Relaxed structures: ScMoC2

The outermost plane of Sc on both faces of a (11-20) film of ScMoC2 was replaced by Y, Lu or Hf. The film has 40 atoms in its cell. They relaxed, at the in-plane lattice that an earlier step gave it.

A (11-20) film of ScMoC2, about 8 Å thick (on the ordered crystal's own axes), relaxed in PBEsol:
40
Lattice="10.3881 0 0 0 5.3757 0 0 0 19.2082" pbc="T T F"
C 1.834 0.981 6.475
C 3.36 0.981 6.475
Sc 0 2.688 6.512
Sc 5.194 2.688 6.512
C 7.029 4.395 6.475
C 8.554 4.395 6.475
Mo 7.791 0.909 6.627
Mo 2.597 4.466 6.627
Sc 0 0 7.987
Sc 5.194 0 7.987
C 6.526 1.773 8.004
C 9.056 1.773 8.004
C 1.332 3.603 8.004
C 3.862 3.603 8.004
Mo 2.597 1.889 8.192
Mo 7.791 3.487 8.192
C 1.321 0.895 9.604
C 3.873 0.895 9.604
Mo 7.791 0.856 9.604
Sc 0 2.688 9.604
Sc 5.194 2.688 9.604
Mo 2.597 4.52 9.604
C 6.515 4.481 9.604
C 9.067 4.481 9.604
Mo 2.597 1.889 11.017
Mo 7.791 3.487 11.017
Sc 0 0 11.222
Sc 5.194 0 11.222
C 6.526 1.773 11.204
C 9.056 1.773 11.204
C 1.332 3.603 11.204
C 3.862 3.603 11.204
Mo 7.791 0.909 12.582
Mo 2.597 4.466 12.582
C 1.834 0.981 12.733
C 3.36 0.981 12.733
Sc 0 2.688 12.696
Sc 5.194 2.688 12.696
C 7.029 4.395 12.733
C 8.554 4.395 12.733

A (11-20) film of ScMoC2, about 8 Å thick (on the ordered crystal's own axes), relaxed in r2SCAN:
40
Lattice="10.3881 0 0 0 5.3757 0 0 0 19.2082" pbc="T T F"
C 1.84 1 6.438
C 3.354 1 6.438
C 7.034 4.376 6.438
C 8.548 4.376 6.438
Sc 0 2.688 6.463
Sc 5.194 2.688 6.463
Mo 7.791 0.903 6.592
Mo 2.597 4.472 6.592
Sc 0 0 7.977
Sc 5.194 0 7.977
C 6.523 1.776 7.973
C 9.059 1.776 7.973
C 1.329 3.6 7.973
C 3.865 3.6 7.973
Mo 2.597 1.882 8.182
Mo 7.791 3.494 8.182
C 1.316 0.893 9.604
C 3.878 0.893 9.604
Mo 7.791 0.865 9.604
Sc 0 2.688 9.604
Sc 5.194 2.688 9.604
Mo 2.597 4.511 9.604
C 6.51 4.483 9.604
C 9.072 4.483 9.604
Mo 2.597 1.882 11.026
Mo 7.791 3.494 11.026
Sc 0 0 11.231
Sc 5.194 0 11.231
C 6.523 1.776 11.235
C 9.059 1.776 11.235
C 1.329 3.6 11.235
C 3.865 3.6 11.235
Mo 7.791 0.903 12.616
Mo 2.597 4.472 12.616
Sc 0 2.688 12.745
Sc 5.194 2.688 12.745
C 1.84 1 12.77
C 3.354 1 12.77
C 7.034 4.376 12.77
C 8.548 4.376 12.77

A (11-20) film of ScMoC2, about 8 Å thick (on the ordered crystal's own axes), with Y for the outermost Sc, spin-polarized, relaxed in PBEsol:
40
Lattice="10.3881 0 0 0 5.3757 0 0 0 19.2569" pbc="T T F"
Y 0 2.688 6.275
Y 5.194 2.688 6.275
C 1.844 0.937 6.49
C 3.35 0.937 6.49
C 7.038 4.439 6.49
C 8.544 4.439 6.49
Mo 7.791 0.942 6.682
Mo 2.597 4.434 6.682
Sc 0 0 8.027
Sc 5.194 0 8.027
C 6.519 1.782 8.033
C 9.063 1.782 8.033
C 1.325 3.594 8.033
C 3.869 3.594 8.033
Mo 2.597 1.876 8.217
Mo 7.791 3.499 8.217
C 1.32 0.894 9.628
C 3.874 0.894 9.628
Mo 7.791 0.86 9.628
Sc 0 2.688 9.628
Sc 5.194 2.688 9.628
Mo 2.597 4.516 9.628
C 6.514 4.482 9.628
C 9.068 4.482 9.628
Mo 2.597 1.876 11.04
Mo 7.791 3.499 11.04
Sc 0 0 11.23
Sc 5.194 0 11.23
C 6.519 1.782 11.224
C 9.063 1.782 11.224
C 1.325 3.594 11.224
C 3.869 3.594 11.224
Mo 7.791 0.942 12.575
Mo 2.597 4.434 12.575
C 1.844 0.937 12.767
C 3.35 0.937 12.767
C 7.038 4.439 12.767
C 8.544 4.439 12.767
Y 0 2.688 12.982
Y 5.194 2.688 12.982

A (11-20) film of ScMoC2, about 8 Å thick (on the ordered crystal's own axes), with Y for the outermost Sc, spin-polarized, relaxed in r2SCAN (doubtful):
40
Lattice="10.3881 0 0 0 5.3757 0 0 0 19.2569" pbc="T T F"
Y 0 2.688 6.233
Y 5.194 2.688 6.233
C 1.849 0.948 6.451
C 3.345 0.948 6.451
C 7.043 4.427 6.451
C 8.539 4.427 6.451
Mo 7.791 0.934 6.643
Mo 2.597 4.442 6.643
Sc 0 0 8.027
Sc 5.194 0 8.027
C 6.514 1.782 8.005
C 9.068 1.782 8.005
C 1.32 3.594 8.005
C 3.874 3.594 8.005
Mo 2.597 1.874 8.203
Mo 7.791 3.501 8.203
C 1.317 0.895 9.628
C 3.877 0.895 9.628
Mo 7.791 0.857 9.628
Sc 0 2.688 9.628
Sc 5.194 2.688 9.628
Mo 2.597 4.519 9.628
C 6.511 4.48 9.628
C 9.071 4.48 9.628
Mo 2.597 1.874 11.054
Mo 7.791 3.501 11.054
Sc 0 0 11.23
Sc 5.194 0 11.23
C 6.514 1.782 11.252
C 9.068 1.782 11.252
C 1.32 3.594 11.252
C 3.874 3.594 11.252
Mo 7.791 0.934 12.614
Mo 2.597 4.442 12.614
C 1.849 0.948 12.806
C 3.345 0.948 12.806
C 7.043 4.427 12.806
C 8.539 4.427 12.806
Y 0 2.688 13.024
Y 5.194 2.688 13.024

A (11-20) film of ScMoC2, about 8 Å thick (on the ordered crystal's own axes), with Lu for the outermost Sc, spin-polarized, relaxed in PBEsol:
40
Lattice="10.3881 0 0 0 5.3757 0 0 0 19.2569" pbc="T T F"
Lu 0 2.688 6.367
Lu 5.194 2.688 6.367
C 1.838 0.967 6.485
C 3.356 0.967 6.485
C 7.033 4.409 6.485
C 8.55 4.409 6.485
Mo 7.791 0.919 6.673
Mo 2.597 4.457 6.673
Sc 0 0 8.024
Sc 5.194 0 8.024
C 6.519 1.777 8.028
C 9.063 1.777 8.028
C 1.325 3.599 8.028
C 3.869 3.599 8.028
Mo 2.597 1.88 8.217
Mo 7.791 3.496 8.217
C 1.319 0.895 9.628
C 3.875 0.895 9.628
Mo 7.791 0.853 9.628
Sc 0 2.688 9.628
Sc 5.194 2.688 9.628
Mo 2.597 4.522 9.628
C 6.513 4.481 9.628
C 9.069 4.481 9.628
Mo 2.597 1.88 11.04
Mo 7.791 3.496 11.04
Sc 0 0 11.233
Sc 5.194 0 11.233
C 6.519 1.777 11.229
C 9.063 1.777 11.229
C 1.325 3.599 11.229
C 3.869 3.599 11.229
Mo 7.791 0.919 12.584
Mo 2.597 4.457 12.584
C 1.838 0.967 12.771
C 3.356 0.967 12.771
C 7.033 4.409 12.771
C 8.55 4.409 12.771
Lu 0 2.688 12.89
Lu 5.194 2.688 12.89

A (11-20) film of ScMoC2, about 8 Å thick (on the ordered crystal's own axes), with Lu for the outermost Sc, spin-polarized, relaxed in r2SCAN (doubtful):
40
Lattice="10.3881 0 0 0 5.3757 0 0 0 19.2569" pbc="T T F"
Lu 0 2.688 6.331
Lu 5.194 2.688 6.331
C 1.843 0.979 6.448
C 3.351 0.979 6.448
C 7.037 4.397 6.448
C 8.545 4.397 6.448
Mo 7.791 0.914 6.633
Mo 2.597 4.462 6.633
Sc 0 0 8.024
Sc 5.194 0 8.024
C 6.514 1.777 7.999
C 9.068 1.777 7.999
C 1.32 3.598 7.999
C 3.874 3.598 7.999
Mo 2.597 1.879 8.204
Mo 7.791 3.497 8.204
C 1.317 0.897 9.628
C 3.877 0.897 9.628
Mo 7.791 0.851 9.628
Sc 0 2.688 9.628
Sc 5.194 2.688 9.628
Mo 2.597 4.525 9.628
C 6.511 4.479 9.628
C 9.071 4.479 9.628
Mo 2.597 1.879 11.053
Mo 7.791 3.497 11.053
Sc 0 0 11.233
Sc 5.194 0 11.233
C 6.514 1.777 11.258
C 9.068 1.777 11.258
C 1.32 3.598 11.258
C 3.874 3.598 11.258
Mo 7.791 0.914 12.624
Mo 2.597 4.462 12.624
C 1.843 0.979 12.809
C 3.351 0.979 12.809
C 7.037 4.397 12.809
C 8.545 4.397 12.809
Lu 0 2.688 12.926
Lu 5.194 2.688 12.926

A (11-20) film of ScMoC2, about 8 Å thick (on the ordered crystal's own axes), with Hf for the outermost Sc, spin-polarized, relaxed in PBEsol:
40
Lattice="10.3881 0 0 0 5.3757 0 0 0 19.2569" pbc="T T F"
C 1.822 1.04 6.454
C 3.372 1.04 6.454
C 7.016 4.335 6.454
C 8.566 4.335 6.454
Mo 7.791 0.882 6.629
Hf 0 2.688 6.552
Hf 5.194 2.688 6.552
Mo 2.597 4.493 6.629
Sc 0 0 8.032
Sc 5.194 0 8.032
C 6.509 1.783 8.025
C 9.073 1.783 8.025
C 1.315 3.593 8.025
C 3.879 3.593 8.025
Mo 2.597 1.88 8.201
Mo 7.791 3.496 8.201
C 1.332 0.888 9.628
C 3.862 0.888 9.628
Mo 7.791 0.881 9.628
Sc 0 2.688 9.628
Sc 5.194 2.688 9.628
Mo 2.597 4.494 9.628
C 6.526 4.487 9.628
C 9.056 4.487 9.628
Mo 2.597 1.88 11.056
Mo 7.791 3.496 11.056
Sc 0 0 11.225
Sc 5.194 0 11.225
C 6.509 1.783 11.232
C 9.073 1.783 11.232
C 1.315 3.593 11.232
C 3.879 3.593 11.232
Mo 7.791 0.882 12.628
Mo 2.597 4.493 12.628
Hf 0 2.688 12.704
Hf 5.194 2.688 12.704
C 1.822 1.04 12.803
C 3.372 1.04 12.803
C 7.016 4.335 12.803
C 8.566 4.335 12.803

A (11-20) film of ScMoC2, about 8 Å thick (on the ordered crystal's own axes), with Hf for the outermost Sc, spin-polarized, relaxed in r2SCAN (doubtful):
40
Lattice="10.3881 0 0 0 5.3757 0 0 0 19.2569" pbc="T T F"
C 1.815 1.071 6.406
C 3.379 1.071 6.406
C 7.009 4.305 6.406
C 8.573 4.305 6.406
Hf 0 2.688 6.511
Hf 5.194 2.688 6.511
Mo 7.791 0.852 6.608
Mo 2.597 4.523 6.608
Sc 0 0 8.046
Sc 5.194 0 8.046
C 6.493 1.776 7.987
C 9.089 1.776 7.987
C 1.299 3.599 7.987
C 3.895 3.599 7.987
Mo 2.597 1.883 8.181
Mo 7.791 3.493 8.181
C 1.329 0.896 9.628
C 3.865 0.896 9.628
Mo 7.791 0.86 9.628
Sc 0 2.688 9.628
Sc 5.194 2.688 9.628
Mo 2.597 4.516 9.628
C 6.523 4.479 9.628
C 9.059 4.479 9.628
Mo 2.597 1.883 11.076
Mo 7.791 3.493 11.076
Sc 0 0 11.211
Sc 5.194 0 11.211
C 6.493 1.776 11.27
C 9.089 1.776 11.27
C 1.299 3.599 11.27
C 3.895 3.599 11.27
Mo 7.791 0.852 12.649
Mo 2.597 4.523 12.649
Hf 0 2.688 12.746
Hf 5.194 2.688 12.746
C 1.815 1.071 12.851
C 3.379 1.071 12.851
C 7.009 4.305 12.851
C 8.573 4.305 12.851
